Relaxed structures from a DFT study of interstitial O in amorphous InGaZnO4 of low density (5.24 g/cm³)

They can include metastable forms and reference structures, such as a clean host or a free molecule. Learned potentials proposed many of the starting structures, and made any amorphous part.

A periodic cell (Ga24In24O97Zn24), relaxed in r2SCAN:
169
Lattice="13.1051 0 0 0 13.1051 0 0 0 13.1051" pbc="T T T"
Zn 5.053 1.718 0.148
Ga 9.739 7.626 0.112
O 5.727 12.622 0.097
O 1.273 5.449 0.231
O 0.278 10.463 0.236
O 5.199 4.06 0.263
O 11.478 8.134 0.333
O 9.349 5.865 0.469
In 2.538 7.095 0.567
O 5.692 9.472 0.593
Zn 7.604 10.099 0.55
Ga 4.688 11.056 0.596
Zn 12.484 12.102 0.644
O 3.232 1.344 0.778
O 10.838 0.075 0.91
O 2.878 11.29 0.856
O 6.641 6.645 1.113
O 8.78 8.726 1.232
O 8.157 11.847 1.299
O 10.194 3.215 1.545
Ga 0.499 4.363 1.542
O 6.38 1.967 1.578
O 12.012 5.398 1.72
In 1.541 0.859 1.847
Ga 8.131 5.954 1.849
Zn 11.585 1.809 1.882
O 0.286 2.566 1.928
Zn 5.519 8.003 1.864
Ga 5.619 3.689 1.979
In 12.559 7.427 2.023
O 1.327 8.24 1.982
Zn 1.422 10.334 1.987
O 3.805 7 2.237
In 6.537 12.961 2.224
Ga 9.601 12.637 2.267
In 8.384 2.614 2.388
O 7.279 4.387 2.503
O 5.078 11.458 2.499
O 0.328 12.151 2.471
Zn 9.947 9.28 2.599
O 8.318 0.705 3.104
O 1.311 5.099 3.122
O 4.425 3.788 3.328
In 10.766 4.63 3.255
O 9.207 6.167 3.328
O 10.172 11.164 3.34
O 10.949 0.726 3.401
Zn 3.264 5.371 3.411
O 11.416 8.388 3.434
O 2.515 0.691 3.639
O 2.526 10.245 3.619
In 3.265 8.355 3.829
O 5.561 8.572 3.803
In 3.62 12.085 3.931
O 5.389 0.597 4.064
Zn 5.867 10.415 4.072
In 12.218 12.32 4.135
O 12.29 3.222 4.196
O 9.223 3.42 4.226
O 7.345 11.593 4.238
O 8.75 8.878 4.396
Ga 0.503 4.536 4.704
Zn 8.129 4.992 4.652
Ga 8.907 10.723 4.671
O 11.811 5.774 4.765
Zn 10.232 1.773 4.857
In 4.612 2.38 4.903
O 3.325 6.627 4.933
Zn 7.051 7.952 4.934
In 10.366 7.463 5.002
O 1.933 3.23 5.142
Ga 1.73 1.406 5.166
In 7.084 0.314 5.34
O 6.702 6.053 5.376
O 0.343 0.347 5.534
O 11.666 2.931 5.52
O 4.508 10.976 5.465
O 6.592 2.353 6.003
Zn 4.783 5.968 5.971
O 11.527 11.796 5.96
O 9.006 0.889 6.057
O 3.302 1.072 6.138
O 9.393 5.915 6.11
O 4.268 4.015 6.276
O 8.888 11.021 6.459
O 0.517 4.794 6.551
In 11.256 4.804 6.637
Ga 2.4 4.059 6.841
O 7.405 8.355 6.94
O 10.521 8.626 6.902
Zn 9.972 12.533 6.96
O 6.276 12.606 7.114
In 8.394 2.59 7.243
Ga 4.807 11.469 7.172
Ga 12.805 12.678 7.163
In 7.716 6.227 7.372
Ga 8.874 9.423 7.379
Zn 5.578 3.379 7.514
O 10.107 3.5 7.735
O 2.668 5.622 7.788
O 5.422 6.549 7.824
Ga 2.79 0.91 7.917
O 0.179 11.012 7.884
In 12.225 9.304 7.952
O 7.239 4.258 8.081
Zn 0.634 6.011 8.144
O 11.254 0.176 8.184
O 2.335 2.751 8.236
O 0.639 7.944 8.223
Zn 5.657 8.394 8.182
O 1.073 0.315 8.319
O 5.202 10.187 8.43
O 3.745 12.464 8.358
O 11.664 5.795 8.455
Ga 6.265 0.445 8.667
O 5.044 1.854 8.661
O 7.939 1.189 8.782
Ga 3.998 5.95 8.964
O 8.473 10.135 9.019
O 12.396 2.872 9.225
O 8.678 6.678 9.223
Zn 1.116 11.751 9.413
Ga 11.308 1.425 9.494
Ga 1.059 3.186 9.502
Zn 10.842 4.129 9.517
O 4.847 4.516 9.793
O 3.553 7.56 9.761
O 11.168 9.071 9.819
Zn 6.683 10.436 9.759
O 1.096 4.991 9.908
In 10.787 7.003 9.912
Zn 6.967 4.642 9.966
In 1.548 8.088 10.094
O 6.325 8.457 10.24
Zn 4.179 11.848 10.173
O 6.134 12.424 10.169
O 9.948 2.496 10.287
Ga 5.062 2.762 10.303
Ga 8.305 1.813 10.505
O 0.819 10.075 10.515
Ga 7.712 7.338 10.649
In 9.502 10.112 10.762
O 6.87 2.891 10.858
O 2.358 12.332 10.858
O 11.75 0.687 11.148
O 1.284 2.317 11.112
O 12.924 7.38 11.108
O 10.956 5.307 11.18
O 4.412 1.568 11.441
O 6.997 5.851 11.436
O 9.215 8.062 11.489
In 4.56 8.488 11.458
In -0.001 5.325 11.616
O 4.299 10.554 11.63
O 8.47 0.413 11.709
O 7.645 10.677 11.7
In 12.32 9.364 11.862
Ga 7.016 12.406 11.893
In 2.512 0.924 11.999
Ga 12.824 1.881 12.044
O 10.849 10.98 11.994
O 2.407 8.512 12.126
Zn 10.299 12.893 12.135
In 2.086 10.634 12.156
O 4.364 6.768 12.557
O 12.369 3.546 12.686
Ga 5.787 5.693 12.833
O 0.553 0.533 13.086
Zn 10.648 4.48 13.081

A periodic cell (Ga24In24O97Zn24), relaxed in HSE06:
169
Lattice="13.1051 0 0 0 13.1051 0 0 0 13.1051" pbc="T T T"
Ga 9.728 7.64 0.103
O 5.732 12.613 0.094
Zn 5.04 1.614 0.164
O 1.281 5.454 0.233
O 0.277 10.476 0.208
O 5.174 4.098 0.269
O 11.465 8.141 0.308
O 9.354 5.879 0.461
In 2.526 7.115 0.571
O 5.721 9.511 0.644
Zn 7.616 10.116 0.556
Ga 4.697 11.055 0.615
Zn 12.508 12.114 0.653
O 3.213 1.284 0.771
O 10.842 0.064 0.911
O 2.889 11.225 0.857
O 6.646 6.653 1.129
O 8.796 8.744 1.225
O 8.148 11.867 1.312
O 10.192 3.228 1.533
O 6.369 1.959 1.565
Ga 0.512 4.383 1.556
O 12.026 5.41 1.737
Ga 8.134 5.939 1.835
In 1.529 0.879 1.854
Zn 11.579 1.825 1.879
O 0.29 2.582 1.916
Zn 5.513 8.012 1.859
O 1.274 8.241 1.917
Ga 5.612 3.675 1.958
In 12.527 7.443 1.994
Zn 1.429 10.301 1.981
O 3.779 7.052 2.252
Ga 9.605 12.643 2.264
In 6.553 12.976 2.252
In 8.39 2.627 2.368
O 7.279 4.372 2.461
O 5.071 11.506 2.516
O 0.341 12.16 2.478
Zn 9.936 9.289 2.616
O 8.341 0.732 3.077
O 1.328 5.085 3.137
In 10.766 4.652 3.25
O 4.448 3.794 3.336
O 9.202 6.165 3.31
O 10.161 11.175 3.338
O 10.963 0.736 3.398
Zn 3.279 5.39 3.413
O 11.406 8.374 3.426
O 2.513 0.67 3.636
O 2.535 10.216 3.63
O 5.582 8.603 3.819
In 3.338 8.372 3.884
In 3.591 12.066 3.924
O 5.424 0.631 4.079
Zn 5.869 10.455 4.075
In 12.237 12.355 4.132
O 12.269 3.254 4.2
O 9.226 3.437 4.195
O 7.358 11.621 4.258
O 8.762 8.891 4.412
Zn 8.149 5.01 4.649
Ga 0.509 4.525 4.705
Ga 8.915 10.738 4.677
Zn 10.208 1.787 4.838
O 11.791 5.784 4.772
In 4.644 2.393 4.912
O 3.364 6.639 4.944
Zn 7.067 7.949 4.939
In 10.381 7.475 5.009
Ga 1.753 1.395 5.168
O 1.922 3.217 5.151
In 7.077 0.324 5.372
O 6.714 6.052 5.388
O 0.371 0.335 5.539
O 11.658 2.95 5.487
O 4.498 11.004 5.464
O 11.53 11.826 5.934
O 6.6 2.356 6.036
Zn 4.799 5.945 5.989
O 8.998 0.906 6.06
O 3.317 1.082 6.14
O 9.393 5.938 6.104
O 4.268 3.997 6.286
O 0.514 4.791 6.541
O 8.905 11.017 6.463
In 11.249 4.81 6.622
Ga 2.396 4.037 6.842
O 7.423 8.342 6.948
O 10.535 8.634 6.894
Zn 9.979 12.547 6.947
O 6.271 12.607 7.127
Ga 4.804 11.472 7.177
Ga 12.804 12.659 7.158
In 8.389 2.584 7.275
In 7.729 6.216 7.374
Ga 8.886 9.42 7.374
Zn 5.576 3.374 7.541
O 10.088 3.525 7.708
O 2.666 5.59 7.794
O 5.419 6.544 7.834
Ga 2.779 0.894 7.908
O 0.148 10.988 7.88
In 12.23 9.273 7.962
O 7.242 4.266 8.093
Zn 0.631 6 8.135
O 11.262 0.163 8.189
O 2.312 2.727 8.229
O 0.645 7.932 8.23
Zn 5.689 8.391 8.171
O 1.079 0.275 8.309
O 11.65 5.797 8.437
O 5.207 10.181 8.412
O 3.752 12.469 8.362
Ga 6.252 0.443 8.679
O 5.05 1.855 8.69
O 7.923 1.186 8.792
Ga 3.995 5.937 8.959
O 8.478 10.117 9.016
O 12.393 2.85 9.212
O 8.666 6.67 9.228
Zn 1.104 11.727 9.412
Ga 11.309 1.409 9.495
Ga 1.048 3.177 9.499
Zn 10.853 4.115 9.495
O 4.837 4.503 9.795
O 3.525 7.527 9.77
O 11.164 9.03 9.812
Zn 6.686 10.434 9.754
O 1.072 4.974 9.909
In 10.772 6.981 9.904
Zn 6.95 4.64 9.98
In 1.534 8.079 10.098
O 6.313 8.456 10.235
Zn 4.175 11.846 10.184
O 6.131 12.418 10.175
O 9.937 2.483 10.253
Ga 5.063 2.758 10.33
Ga 8.302 1.806 10.51
O 0.822 10.06 10.513
Ga 7.698 7.339 10.645
In 9.502 10.087 10.748
O 6.873 2.886 10.865
O 2.354 12.317 10.877
O 1.275 2.303 11.102
O 12.934 7.376 11.122
O 11.738 0.702 11.159
O 10.966 5.304 11.161
O 6.969 5.868 11.439
In 4.532 8.476 11.417
O 4.387 1.575 11.456
O 9.195 8.06 11.483
In 0.004 5.329 11.62
O 4.299 10.528 11.623
O 8.466 0.41 11.71
O 7.664 10.68 11.696
In 12.323 9.365 11.855
O 10.851 10.97 11.942
Ga 7.022 12.395 11.892
In 2.49 0.92 11.992
Ga 12.819 1.891 12.043
O 2.399 8.502 12.109
Zn 10.3 12.876 12.139
In 2.093 10.614 12.154
O 4.378 6.829 12.605
O 12.367 3.557 12.668
Ga 5.778 5.719 12.852
O 0.547 0.558 13.094
Zn 10.639 4.48 13.061

A periodic cell (Ga24In24O97Zn24, charge -1, net moment 1 μB), relaxed in r2SCAN:
169
Lattice="13.1051 0 0 0 13.1051 0 0 0 13.1051" pbc="T T T"
O 5.684 12.529 0.016
O 0.429 0.481 0.069
Zn 10.682 4.554 0.088
Ga 9.697 7.642 0.137
O 5.266 4.141 0.203
O 1.308 5.442 0.231
O 11.453 8.103 0.332
O 0.246 10.46 0.261
O 9.297 5.881 0.484
O 5.658 9.422 0.531
In 2.495 7.133 0.572
Zn 7.538 10.129 0.55
Ga 4.665 11.009 0.574
Zn 12.43 12.077 0.764
O 3.216 1.264 0.942
O 2.864 11.175 0.901
O 10.76 0.042 1.083
O 6.651 6.708 1.076
O 8.769 8.805 1.21
O 6.482 2.033 1.349
O 8.059 11.876 1.31
Ga 0.418 4.318 1.463
O 10.174 3.23 1.561
O 11.964 5.434 1.701
In 1.484 0.839 1.904
Ga 5.569 3.619 1.919
Ga 8.07 5.928 1.867
Zn 5.496 8.017 1.867
O 1.267 8.223 1.985
Zn 1.372 10.289 2.028
Zn 11.525 1.834 2.07
O 0.234 2.55 2.053
In 12.492 7.444 2.098
In 6.355 13.08 2.057
O 3.78 7.029 2.23
In 8.383 2.64 2.444
Ga 9.437 12.656 2.352
O 7.196 4.385 2.506
O 5.086 11.41 2.457
Zn 9.896 9.394 2.579
O 0.253 12.098 2.564
O 1.268 5.075 3.031
O 8.14 0.724 3.113
O 4.337 3.768 3.215
In 10.734 4.712 3.282
Zn 3.208 5.37 3.329
O 9.113 6.204 3.346
O 11.358 8.534 3.408
O 10.088 11.23 3.412
O 10.842 0.83 3.597
O 2.503 10.203 3.642
O 2.368 0.585 3.761
O 5.558 8.575 3.807
O 5.254 0.57 3.933
In 3.287 8.342 3.871
In 3.609 12.054 3.875
Zn 5.878 10.439 4.053
O 9.214 3.455 4.222
In 12.097 12.361 4.182
O 7.315 11.625 4.314
O 12.008 3.425 4.393
O 8.682 8.911 4.398
Ga 0.497 4.301 4.522
Zn 8.084 4.924 4.689
O 11.715 6.051 4.695
Ga 8.841 10.742 4.747
In 4.459 2.352 4.794
O 3.342 6.567 4.914
Zn 7.026 7.93 4.947
O 1.982 3.182 4.972
In 10.273 7.542 4.97
Zn 10.493 2.094 5.081
In 7.089 0.457 5.215
Ga 1.648 1.373 5.284
O 6.704 6.029 5.406
O 4.486 10.953 5.439
O 0.137 0.481 5.635
O 6.482 2.458 5.574
Zn 4.811 5.916 5.943
O 11.483 11.724 6.011
O 8.979 0.95 6.108
O 9.394 5.876 6.139
O 3.212 1.091 6.248
O 4.257 3.989 6.274
O 0.522 4.92 6.327
In 11.354 4.922 6.464
O 8.871 10.987 6.534
Ga 2.391 4.192 6.646
O 10.632 3.042 6.853
O 7.428 8.296 6.945
O 10.502 8.586 6.924
Zn 9.91 12.561 6.942
O 6.254 12.684 7.021
Ga 4.858 11.465 7.126
Zn 5.859 3.299 7.202
Ga 12.748 12.585 7.196
In 7.751 6.171 7.402
Ga 8.87 9.382 7.422
In 8.817 2.496 7.589
O 1.449 2.922 7.641
O 2.654 5.626 7.777
O 5.463 6.491 7.83
In 12.205 9.277 7.935
O 0.24 10.925 7.855
Ga 2.7 0.744 7.984
O 7.456 4.12 8.102
Zn 0.657 5.914 8.166
Zn 5.71 8.356 8.154
O 11.227 0.029 8.286
O 0.554 7.848 8.264
O 5.299 10.158 8.339
O 0.972 0.232 8.378
O 3.736 12.358 8.354
O 5.457 1.954 8.548
O 11.618 5.636 8.456
Ga 6.382 0.382 8.643
O 8.094 0.956 8.877
Ga 4.006 5.955 8.933
O 8.465 10.071 9.058
O 2.824 2.132 9.227
O 8.741 6.708 9.2
O 12.467 2.757 9.443
Ga 11.365 1.333 9.511
Zn 1.115 11.713 9.454
O 9.858 2.581 9.647
Ga 1.169 3.058 9.581
Zn 11.123 4.122 9.634
O 3.534 7.558 9.732
O 4.797 4.497 9.783
O 11.179 9.048 9.832
Zn 6.668 10.399 9.763
Ga 4.444 2.703 9.872
O 1.11 4.902 9.906
In 10.814 6.977 9.927
Zn 6.822 4.399 10.008
In 1.534 8.103 10.089
O 6.121 12.394 10.146
O 6.313 8.421 10.227
Zn 4.154 11.89 10.204
Ga 8.439 1.747 10.535
O 0.807 10.097 10.53
Ga 7.715 7.296 10.609
In 9.504 10.078 10.785
O 2.37 12.433 10.941
O 12.925 7.357 11.103
O 7.202 2.891 11.153
O 11.015 5.288 11.229
O 11.466 0.942 11.319
O 1.286 2.369 11.348
O 6.937 5.82 11.337
O 4.553 1.736 11.39
In 4.534 8.489 11.438
O 9.201 8.024 11.492
In 0.076 5.311 11.64
O 4.246 10.537 11.588
O 7.646 10.658 11.689
O 8.505 0.37 11.751
In 12.319 9.337 11.904
Ga 7.007 12.382 11.867
O 10.856 10.969 11.998
In 2.709 1.041 12.119
O 2.36 8.529 12.11
Ga 12.822 1.885 12.187
In 2.054 10.687 12.178
Zn 10.276 12.827 12.312
O 4.322 6.784 12.546
Zn 5.917 2.398 12.559
O 12.422 3.604 12.83
Ga 5.803 5.792 12.793

A periodic cell (Ga24In24O97Zn24, charge -1, net moment 1 μB), relaxed in HSE06:
169
Lattice="13.1051 0 0 0 13.1051 0 0 0 13.1051" pbc="T T T"
O 5.698 12.519 0.011
O 0.428 0.494 0.081
Zn 10.684 4.555 0.093
Ga 9.683 7.652 0.13
O 5.258 4.156 0.22
O 1.309 5.456 0.238
O 0.249 10.474 0.231
O 11.436 8.115 0.302
O 9.3 5.893 0.485
In 2.488 7.153 0.576
O 5.679 9.447 0.564
Zn 7.547 10.144 0.553
Ga 4.677 11.01 0.581
Zn 12.447 12.085 0.776
O 3.207 1.224 0.93
O 2.877 11.129 0.888
O 10.756 0.022 1.081
O 6.648 6.697 1.098
O 8.777 8.815 1.206
O 8.049 11.889 1.323
O 6.476 2.041 1.35
Ga 0.427 4.337 1.475
O 10.168 3.235 1.562
O 11.969 5.443 1.71
In 1.486 0.851 1.9
Ga 5.572 3.622 1.927
Ga 8.076 5.917 1.864
Zn 5.491 8.021 1.862
O 1.224 8.231 1.926
O 0.248 2.558 2.017
In 12.469 7.461 2.049
Zn 1.388 10.275 2.024
Zn 11.531 1.862 2.096
In 6.358 13.098 2.051
O 3.755 7.073 2.244
In 8.388 2.645 2.443
Ga 9.437 12.657 2.351
O 7.205 4.375 2.493
O 5.082 11.448 2.461
Zn 9.885 9.391 2.598
O 0.259 12.098 2.573
O 1.27 5.066 3.048
O 8.145 0.738 3.102
O 4.347 3.78 3.228
In 10.734 4.724 3.284
Zn 3.203 5.393 3.339
O 9.114 6.202 3.34
O 11.348 8.496 3.395
O 10.081 11.23 3.41
O 10.845 0.828 3.595
O 2.528 10.19 3.646
O 2.366 0.57 3.749
O 5.581 8.599 3.816
O 5.264 0.585 3.935
In 3.349 8.367 3.912
In 3.609 12.058 3.874
Zn 5.884 10.474 4.044
O 9.215 3.467 4.207
In 12.109 12.383 4.176
O 12.009 3.412 4.333
O 7.333 11.637 4.34
O 8.7 8.916 4.419
Ga 0.477 4.304 4.533
Zn 8.105 4.946 4.691
O 11.691 6.029 4.722
In 4.48 2.358 4.797
Ga 8.856 10.75 4.758
O 3.37 6.593 4.922
O 1.956 3.176 4.984
In 10.285 7.544 4.976
Zn 7.04 7.929 4.953
Zn 10.48 2.112 5.07
In 7.09 0.463 5.219
Ga 1.661 1.363 5.272
O 6.71 6.03 5.418
O 4.486 10.974 5.435
O 0.162 0.464 5.631
O 6.475 2.447 5.591
Zn 4.817 5.899 5.951
O 11.481 11.752 5.987
O 8.972 0.965 6.118
O 9.387 5.897 6.147
O 3.216 1.099 6.243
O 4.246 3.977 6.273
O 0.507 4.91 6.33
In 11.338 4.942 6.488
O 8.896 10.98 6.543
Ga 2.377 4.178 6.639
O 10.612 3.071 6.838
O 10.517 8.588 6.918
Zn 9.915 12.573 6.938
O 7.441 8.287 6.953
O 6.259 12.688 7.023
Ga 4.867 11.469 7.124
Zn 5.852 3.287 7.215
Ga 12.747 12.572 7.187
In 7.749 6.165 7.404
Ga 8.882 9.375 7.418
In 8.824 2.5 7.598
O 1.447 2.902 7.653
O 2.649 5.594 7.781
O 5.456 6.49 7.832
O 0.198 10.906 7.855
Ga 2.704 0.733 7.974
In 12.211 9.241 7.951
O 7.461 4.116 8.098
Zn 5.729 8.356 8.149
Zn 0.659 5.903 8.161
O 11.237 0.036 8.282
O 0.565 7.837 8.272
O 5.306 10.158 8.326
O 3.748 12.358 8.349
O 0.989 0.195 8.357
O 11.6 5.637 8.466
Ga 6.38 0.384 8.643
O 5.448 1.949 8.564
O 8.081 0.98 8.877
Ga 4.002 5.945 8.923
O 8.472 10.047 9.057
O 2.81 2.139 9.2
O 8.721 6.688 9.208
O 12.472 2.741 9.434
Zn 1.11 11.691 9.445
Ga 11.369 1.323 9.521
Ga 1.163 3.051 9.604
Zn 11.141 4.111 9.649
O 9.865 2.568 9.65
O 3.512 7.528 9.739
O 4.789 4.487 9.771
O 11.173 9.004 9.829
Zn 6.675 10.395 9.758
Ga 4.42 2.699 9.868
O 1.089 4.889 9.918
In 10.786 6.957 9.933
Zn 6.81 4.391 10.015
In 1.527 8.094 10.095
O 6.127 12.391 10.141
O 6.301 8.417 10.224
Zn 4.159 11.875 10.199
Ga 8.439 1.748 10.537
O 0.817 10.081 10.524
Ga 7.696 7.291 10.608
In 9.503 10.056 10.776
O 2.38 12.416 10.951
O 12.941 7.361 11.121
O 7.213 2.894 11.163
O 11.025 5.295 11.227
O 11.475 0.947 11.325
O 6.912 5.826 11.342
O 4.529 1.76 11.396
O 1.29 2.345 11.35
In 4.513 8.475 11.409
O 9.178 8.018 11.487
O 4.254 10.511 11.574
O 8.505 0.363 11.738
In 0.081 5.327 11.651
O 7.662 10.659 11.683
In 12.323 9.345 11.894
O 10.86 10.964 11.944
Ga 7.013 12.374 11.858
In 2.706 1.025 12.116
O 2.366 8.521 12.097
Ga 12.825 1.891 12.199
In 2.064 10.669 12.172
Zn 10.281 12.821 12.308
Zn 5.904 2.423 12.556
O 4.334 6.821 12.581
O 12.428 3.617 12.813
Ga 5.797 5.803 12.808

A periodic cell (Ga24In24O97Zn24, charge -2), relaxed in r2SCAN:
169
Lattice="13.1051 0 0 0 13.1051 0 0 0 13.1051" pbc="T T T"
O 5.694 12.507 0.034
O 0.292 0.458 0.088
Zn 10.665 4.568 0.085
Ga 9.674 7.658 0.136
O 5.325 4.168 0.224
O 1.305 5.427 0.221
O 0.222 10.432 0.25
O 11.432 8.107 0.32
O 9.286 5.891 0.48
O 5.645 9.425 0.518
Zn 7.519 10.155 0.535
In 2.478 7.129 0.571
Ga 4.649 11.012 0.577
O 3.173 1.236 0.8
Zn 12.364 12.029 0.76
O 2.85 11.128 0.917
O 10.71 0.041 1.083
O 6.66 6.732 1.091
O 8.753 8.829 1.204
O 8.044 11.867 1.349
O 6.522 2.053 1.386
Ga 0.413 4.316 1.464
O 10.171 3.239 1.584
O 11.968 5.448 1.713
In 1.48 0.814 1.804
Ga 5.587 3.635 1.941
Ga 8.072 5.935 1.879
Zn 5.486 8.035 1.867
O 0.24 2.543 2.042
O 1.252 8.216 1.991
Zn 1.343 10.286 2.042
Zn 11.531 1.824 2.053
In 12.47 7.46 2.091
In 6.353 13.08 2.064
O 3.774 7.038 2.222
Ga 9.423 12.655 2.369
In 8.395 2.645 2.488
O 7.207 4.402 2.541
O 5.072 11.409 2.462
O 0.216 12.039 2.543
Zn 9.873 9.406 2.582
O 1.288 5.051 3.03
O 8.143 0.724 3.142
O 4.336 3.763 3.216
In 10.746 4.723 3.29
Zn 3.217 5.375 3.337
O 9.12 6.218 3.349
O 11.341 8.551 3.404
O 10.076 11.232 3.428
O 10.861 0.833 3.599
O 2.33 0.553 3.677
O 2.48 10.202 3.659
O 5.551 8.586 3.805
O 5.258 0.582 3.916
In 3.276 8.352 3.865
In 3.593 12.057 3.875
Zn 5.86 10.449 4.067
O 9.229 3.471 4.248
In 12.106 12.347 4.178
O 7.303 11.624 4.329
O 12.024 3.445 4.4
O 8.667 8.912 4.406
Ga 0.542 4.271 4.532
Zn 8.091 4.945 4.704
O 11.706 6.078 4.696
In 4.459 2.349 4.812
Ga 8.828 10.742 4.757
O 3.35 6.588 4.903
O 1.996 3.129 4.98
In 10.264 7.551 4.978
Zn 7.005 7.934 4.954
Zn 10.519 2.094 5.078
In 7.085 0.457 5.225
Ga 1.682 1.314 5.249
O 6.688 6.036 5.415
O 4.466 10.963 5.438
O 0.159 0.447 5.62
O 6.497 2.459 5.584
Zn 4.777 5.911 5.969
O 11.494 11.71 6.009
O 8.986 0.943 6.111
O 9.392 5.883 6.147
O 3.258 0.989 6.182
O 4.257 3.988 6.26
O 0.551 4.904 6.318
In 11.389 4.918 6.443
O 8.873 10.989 6.542
Ga 2.363 4.092 6.707
O 10.638 3.047 6.836
O 10.497 8.592 6.936
Zn 9.93 12.558 6.928
O 7.409 8.313 6.951
O 6.239 12.681 7.018
Ga 4.779 11.524 7.126
Zn 5.856 3.33 7.197
Ga 12.774 12.565 7.195
In 7.742 6.186 7.402
Ga 8.863 9.384 7.428
In 8.816 2.508 7.565
O 1.775 2.72 7.739
O 2.681 5.607 7.749
O 5.458 6.502 7.847
O 0.266 10.897 7.837
In 12.212 9.268 7.947
Ga 2.654 0.945 7.998
O 7.453 4.134 8.099
Zn 0.687 5.896 8.138
Zn 5.667 8.38 8.146
O 0.553 7.828 8.265
O 5.236 10.185 8.325
O 3.687 12.443 8.338
O 11.234 13.094 8.288
O 0.959 0.22 8.384
O 11.63 5.631 8.435
O 5.379 1.967 8.497
Ga 6.328 0.408 8.627
O 8.024 1.023 8.876
Ga 4.001 5.932 8.941
O 8.452 10.073 9.063
O 8.737 6.729 9.197
O 12.533 2.729 9.376
Zn 1.156 11.709 9.433
Ga 11.415 1.321 9.477
O 9.9 2.56 9.579
Ga 1.259 2.984 9.561
Zn 11.184 4.091 9.589
O 2.883 1.829 9.701
O 3.527 7.535 9.742
Zn 6.642 10.424 9.728
O 4.805 4.473 9.786
O 11.171 9.03 9.845
Ga 4.494 2.669 9.933
O 1.145 4.858 9.864
In 10.823 6.949 9.922
Zn 6.84 4.431 10.009
In 1.527 8.082 10.095
Zn 4.095 11.87 10.149
O 6.087 12.394 10.116
O 6.295 8.457 10.211
Ga 8.486 1.776 10.518
O 0.801 10.076 10.513
Ga 7.702 7.338 10.589
In 9.491 10.093 10.79
O 2.333 12.408 10.969
O 12.928 7.311 11.103
O 7.381 3.017 11.198
O 11.024 5.252 11.193
O 11.42 0.982 11.303
O 6.909 5.875 11.323
O 1.218 2.48 11.439
In 4.521 8.501 11.439
O 4.796 1.739 11.46
O 9.179 8.045 11.495
In 0.105 5.233 11.605
O 4.233 10.546 11.567
O 8.473 0.387 11.731
O 7.636 10.69 11.681
Ga 6.96 12.41 11.826
In 2.787 1.142 11.929
In 12.313 9.319 11.88
O 10.853 10.987 11.992
O 2.351 8.527 12.112
Ga 12.778 1.889 12.216
In 2.031 10.691 12.186
Zn 10.252 12.848 12.301
Zn 6.108 2.479 12.587
O 4.317 6.795 12.553
Ga 5.812 5.828 12.803
O 12.369 3.616 12.86
